Relaxed structures from a DFT study of RhCl adsorbed on Rh(111) precovered with 6.0 CO per nm²

They can include metastable forms and reference structures, such as a clean host or a free molecule. Learned potentials proposed many of the starting structures, and made any amorphous part.

A slab (C6ClO6Rh65), relaxed in rev-vdW-DF2 with the first 32 atoms held:
78
Lattice="10.7803 0 0 -5.3901 9.336 0 0 0 22.5" pbc="T T F"
Rh 0 1.556 6
Rh 2.695 1.556 6
Rh 5.39 1.556 6
Rh 8.085 1.556 6
Rh -1.347 3.89 6
Rh 1.347 3.89 6
Rh 4.043 3.89 6
Rh 6.738 3.89 6
Rh -2.695 6.224 6
Rh 0 6.224 6
Rh 2.695 6.224 6
Rh 5.39 6.224 6
Rh -4.043 8.558 6
Rh -1.348 8.558 6
Rh 1.348 8.558 6
Rh 4.043 8.558 6
Rh 1.347 0.778 8.2
Rh 4.043 0.778 8.2
Rh 6.738 0.778 8.2
Rh 9.433 0.778 8.2
Rh 0 3.112 8.2
Rh 2.695 3.112 8.2
Rh 5.39 3.112 8.2
Rh 8.085 3.112 8.2
Rh -1.347 5.446 8.2
Rh 1.347 5.446 8.2
Rh 4.043 5.446 8.2
Rh 6.738 5.446 8.2
Rh -2.695 7.78 8.2
Rh 0 7.78 8.2
Rh 2.695 7.78 8.2
Rh 5.39 7.78 8.2
Rh 8.09 0.01 10.35
Rh 1.337 7.003 10.348
Rh 0.002 0.008 10.36
Rh 2.699 0 10.384
Rh 5.384 0.014 10.37
Rh 1.355 2.324 10.351
Rh 4.049 2.34 10.366
Rh 6.728 2.34 10.372
Rh 9.432 2.331 10.359
Rh 0 4.668 10.356
Rh 2.684 4.673 10.363
Rh 5.378 4.69 10.41
Rh 8.08 4.673 10.372
Rh -1.352 7.005 10.37
Rh 4.041 7.001 10.354
Rh 6.733 6.994 10.369
Rh -0.001 1.607 12.517
Rh 2.67 1.538 12.604
Rh 5.367 1.62 12.582
Rh 8.098 1.563 12.613
Rh -1.344 3.884 12.594
Rh 1.311 3.873 12.589
Rh -2.727 6.214 12.586
Rh -0.031 6.245 12.554
Rh 2.689 6.234 12.571
Rh 5.373 6.304 12.603
Rh -4.033 8.558 12.593
Rh 1.323 8.578 12.596
Rh 4.059 8.571 12.579
Rh 4.017 3.89 12.694
Rh 6.722 3.888 12.675
Rh -1.326 8.549 12.782
C 8.109 0.075 13.909
C 2.585 4.706 13.918
C -2.678 4.685 14.011
C 0.128 7.684 14.004
C 2.676 0.02 14.058
C 5.371 3.112 14.096
Cl 4.921 6.824 14.934
O 2.471 5.008 15.119
Rh 2.622 7.079 15.069
O 2.789 9.173 15.123
O 2.516 0.092 15.229
O -2.58 4.753 15.189
O 0.485 7.443 15.16
O 5.373 2.994 15.269

A slab (C6ClO6Rh65), relaxed in rev-vdW-DF2 with the first 32 atoms held:
78
Lattice="10.7803 0 0 -5.3901 9.336 0 0 0 22.5" pbc="T T F"
Rh 0 1.556 6
Rh 2.695 1.556 6
Rh 5.39 1.556 6
Rh 8.085 1.556 6
Rh -1.347 3.89 6
Rh 1.347 3.89 6
Rh 4.043 3.89 6
Rh 6.738 3.89 6
Rh -2.695 6.224 6
Rh 0 6.224 6
Rh 2.695 6.224 6
Rh 5.39 6.224 6
Rh -4.043 8.558 6
Rh -1.348 8.558 6
Rh 1.348 8.558 6
Rh 4.043 8.558 6
Rh 1.347 0.778 8.2
Rh 4.043 0.778 8.2
Rh 6.738 0.778 8.2
Rh 9.433 0.778 8.2
Rh 0 3.112 8.2
Rh 2.695 3.112 8.2
Rh 5.39 3.112 8.2
Rh 8.085 3.112 8.2
Rh -1.347 5.446 8.2
Rh 1.347 5.446 8.2
Rh 4.043 5.446 8.2
Rh 6.738 5.446 8.2
Rh -2.695 7.78 8.2
Rh 0 7.78 8.2
Rh 2.695 7.78 8.2
Rh 5.39 7.78 8.2
Rh 1.337 7.003 10.345
Rh 0.002 0.011 10.359
Rh 2.692 -0.001 10.386
Rh 5.378 0.012 10.366
Rh 8.098 0.009 10.351
Rh -1.343 2.337 10.375
Rh 1.35 2.328 10.366
Rh 4.044 2.338 10.351
Rh 6.733 2.334 10.356
Rh 0.002 4.667 10.367
Rh 2.687 4.673 10.368
Rh 5.38 4.695 10.406
Rh 8.079 4.675 10.369
Rh -1.347 7.008 10.363
Rh 4.042 7.003 10.358
Rh 6.738 6.997 10.371
Rh 5.365 1.642 12.52
Rh -0.036 6.276 12.548
Rh 2.725 1.534 12.606
Rh 0 1.583 12.585
Rh 8.045 1.565 12.612
Rh 1.315 3.879 12.644
Rh 4.023 3.881 12.627
Rh 6.716 3.876 12.6
Rh -2.721 6.22 12.588
Rh 2.686 6.236 12.572
Rh 5.381 6.269 12.6
Rh -4.032 8.565 12.592
Rh 1.322 8.581 12.596
Rh 4.061 8.571 12.572
Rh -1.357 3.901 12.668
Rh -1.321 8.553 12.807
C 8.103 0.071 13.905
C 2.642 4.705 13.915
C 8.044 4.692 14.014
C 0.168 7.675 14.018
C 2.682 0.027 14.073
C -0.033 3.085 14.074
Cl 4.982 6.851 14.915
O 2.609 5.002 15.122
Rh 2.688 7.076 15.07
O 2.8 9.175 15.118
O 2.501 0.099 15.24
O -0.024 2.977 15.249
O 7.95 4.757 15.192
O 0.539 7.42 15.166

A slab (C6ClO6Rh65), relaxed in rev-vdW-DF2 with the first 32 atoms held:
78
Lattice="10.7803 0 0 -5.3901 9.336 0 0 0 22.5" pbc="T T F"
Rh 0 1.556 6
Rh 2.695 1.556 6
Rh 5.39 1.556 6
Rh 8.085 1.556 6
Rh -1.347 3.89 6
Rh 1.347 3.89 6
Rh 4.043 3.89 6
Rh 6.738 3.89 6
Rh -2.695 6.224 6
Rh 0 6.224 6
Rh 2.695 6.224 6
Rh 5.39 6.224 6
Rh -4.043 8.558 6
Rh -1.348 8.558 6
Rh 1.348 8.558 6
Rh 4.043 8.558 6
Rh 1.347 0.778 8.2
Rh 4.043 0.778 8.2
Rh 6.738 0.778 8.2
Rh 9.433 0.778 8.2
Rh 0 3.112 8.2
Rh 2.695 3.112 8.2
Rh 5.39 3.112 8.2
Rh 8.085 3.112 8.2
Rh -1.347 5.446 8.2
Rh 1.347 5.446 8.2
Rh 4.043 5.446 8.2
Rh 6.738 5.446 8.2
Rh -2.695 7.78 8.2
Rh 0 7.78 8.2
Rh 2.695 7.78 8.2
Rh 5.39 7.78 8.2
Rh 5.379 4.66 10.332
Rh -0.001 0.003 10.367
Rh 2.696 0 10.361
Rh 8.093 0.01 10.379
Rh 1.338 2.337 10.368
Rh 4.038 2.337 10.379
Rh 6.739 2.333 10.36
Rh 9.43 2.333 10.387
Rh -0.006 4.663 10.367
Rh 2.699 4.665 10.373
Rh 8.087 4.66 10.373
Rh -1.347 7.003 10.36
Rh 1.375 6.997 10.376
Rh 4.054 7.006 10.386
Rh 6.73 7.008 10.373
Rh 0.005 9.329 10.354
Rh 4.021 3.909 12.515
Rh 1.339 8.516 12.517
Rh 5.382 1.538 12.626
Rh -1.349 3.947 12.581
Rh 1.349 3.89 12.585
Rh 6.699 3.925 12.559
Rh 2.69 6.234 12.594
Rh 5.408 6.22 12.613
Rh 0.007 6.251 12.602
Rh -4.045 8.548 12.584
Rh -1.32 8.596 12.589
Rh 4.012 8.594 12.588
Rh -0.017 1.562 12.67
Rh 2.683 1.551 12.668
Rh 8.064 1.583 12.749
Rh -2.675 6.244 12.665
C 6.668 2.447 13.96
C -1.291 5.464 14.04
C -3.971 7.105 14.027
C 4.015 0.739 14.072
C 9.421 0.793 14.108
C 1.351 2.365 14.055
Rh 5.123 4.51 14.686
Cl 3.348 5.945 14.871
O 6.409 2.85 15.103
O 4.043 0.652 15.248
O 1.351 2.509 15.227
O -1.224 5.396 15.217
O -4.043 7.149 15.21
O 9.454 0.634 15.276

A slab (C6ClO6Rh65), relaxed in rev-vdW-DF2 with the first 32 atoms held:
78
Lattice="10.7803 0 0 -5.3901 9.336 0 0 0 22.5" pbc="T T F"
Rh 0 1.556 6
Rh 2.695 1.556 6
Rh 5.39 1.556 6
Rh 8.085 1.556 6
Rh -1.347 3.89 6
Rh 1.347 3.89 6
Rh 4.043 3.89 6
Rh 6.738 3.89 6
Rh -2.695 6.224 6
Rh 0 6.224 6
Rh 2.695 6.224 6
Rh 5.39 6.224 6
Rh -4.043 8.558 6
Rh -1.348 8.558 6
Rh 1.348 8.558 6
Rh 4.043 8.558 6
Rh 1.347 0.778 8.2
Rh 4.043 0.778 8.2
Rh 6.738 0.778 8.2
Rh 9.433 0.778 8.2
Rh 0 3.112 8.2
Rh 2.695 3.112 8.2
Rh 5.39 3.112 8.2
Rh 8.085 3.112 8.2
Rh -1.347 5.446 8.2
Rh 1.347 5.446 8.2
Rh 4.043 5.446 8.2
Rh 6.738 5.446 8.2
Rh -2.695 7.78 8.2
Rh 0 7.78 8.2
Rh 2.695 7.78 8.2
Rh 5.39 7.78 8.2
Rh 8.087 0.008 10.344
Rh 1.335 6.988 10.333
Rh -0.002 0.012 10.377
Rh 2.687 0.003 10.364
Rh 5.387 0.001 10.374
Rh -1.346 2.341 10.36
Rh 1.349 2.348 10.399
Rh 4.036 2.34 10.379
Rh 6.726 2.336 10.374
Rh -0.006 4.656 10.368
Rh 2.691 4.664 10.387
Rh 5.388 4.67 10.377
Rh 8.084 4.659 10.357
Rh -1.356 7.006 10.372
Rh 4.037 7.008 10.358
Rh 6.722 7.005 10.382
Rh 6.72 3.948 12.513
Rh 2.659 6.261 12.521
Rh 1.377 8.545 12.548
Rh 4.042 8.54 12.538
Rh 8.06 1.574 12.637
Rh -1.383 3.879 12.584
Rh 4.046 3.885 12.586
Rh -2.735 6.207 12.594
Rh -0.014 6.228 12.597
Rh 5.367 6.228 12.6
Rh -1.37 8.538 12.583
Rh -4.073 8.583 12.58
Rh 2.692 1.546 12.675
Rh -0.012 1.557 12.656
Rh 1.334 3.951 12.688
Rh 5.396 1.542 12.757
C 6.763 0.657 13.985
C 9.375 2.346 14.041
C -1.383 6.991 13.957
C 1.337 0.726 14.075
C 4.05 2.313 14.09
C 1.299 4.227 14.516
Rh 2.849 7.884 14.67
Cl 4.571 6.395 14.861
O 7.006 0.24 15.123
O -1.368 6.996 15.145
O -1.399 2.454 15.219
O 1.316 0.625 15.25
O 4.008 2.495 15.257
O 1.291 4.389 15.655

A slab (C6O6Rh64), relaxed in rev-vdW-DF2 with the first 32 atoms held:
76
Lattice="10.7803 0 0 -5.3901 9.336 0 0 0 22.5" pbc="T T F"
Rh 0 1.556 6
Rh 2.695 1.556 6
Rh 5.39 1.556 6
Rh 8.085 1.556 6
Rh -1.347 3.89 6
Rh 1.347 3.89 6
Rh 4.043 3.89 6
Rh 6.738 3.89 6
Rh -2.695 6.224 6
Rh 0 6.224 6
Rh 2.695 6.224 6
Rh 5.39 6.224 6
Rh -4.043 8.558 6
Rh -1.348 8.558 6
Rh 1.348 8.558 6
Rh 4.043 8.558 6
Rh 1.347 0.778 8.2
Rh 4.043 0.778 8.2
Rh 6.738 0.778 8.2
Rh 9.433 0.778 8.2
Rh 0 3.112 8.2
Rh 2.695 3.112 8.2
Rh 5.39 3.112 8.2
Rh 8.085 3.112 8.2
Rh -1.347 5.446 8.2
Rh 1.347 5.446 8.2
Rh 4.043 5.446 8.2
Rh 6.738 5.446 8.2
Rh -2.695 7.78 8.2
Rh 0 7.78 8.2
Rh 2.695 7.78 8.2
Rh 5.39 7.78 8.2
Rh -4.042 7.012 10.35
Rh 1.335 7.006 10.348
Rh 0 0.016 10.367
Rh 2.692 0.007 10.366
Rh 5.385 0.006 10.365
Rh 8.081 0.008 10.365
Rh -1.349 2.34 10.367
Rh 4.032 2.336 10.365
Rh 6.733 2.333 10.373
Rh 1.345 2.351 10.402
Rh -2.691 4.659 10.358
Rh -0.004 4.66 10.37
Rh 2.684 4.658 10.365
Rh 5.391 4.657 10.359
Rh -1.348 7.009 10.369
Rh 4.034 7.007 10.358
Rh 6.721 3.958 12.514
Rh 2.7 6.247 12.513
Rh 5.382 6.234 12.514
Rh 4.037 8.505 12.521
Rh -1.381 3.885 12.579
Rh 4.047 3.912 12.584
Rh -2.736 6.214 12.587
Rh 0.006 6.235 12.592
Rh -1.357 8.541 12.584
Rh -4.081 8.569 12.59
Rh 1.371 8.568 12.579
Rh 2.689 1.549 12.654
Rh -0.012 1.552 12.667
Rh 5.387 1.557 12.67
Rh 8.069 1.554 12.663
Rh 1.339 3.957 12.687
C 4.071 2.349 14.044
C 9.39 2.34 14.048
C -1.37 6.989 13.954
C 1.334 0.723 14.07
C 6.72 0.74 14.074
C 1.315 4.262 14.514
O -1.371 6.987 15.14
O 1.343 0.632 15.245
O 6.722 0.609 15.245
O -1.38 2.482 15.221
O 4.043 2.494 15.216
O 1.304 4.423 15.652
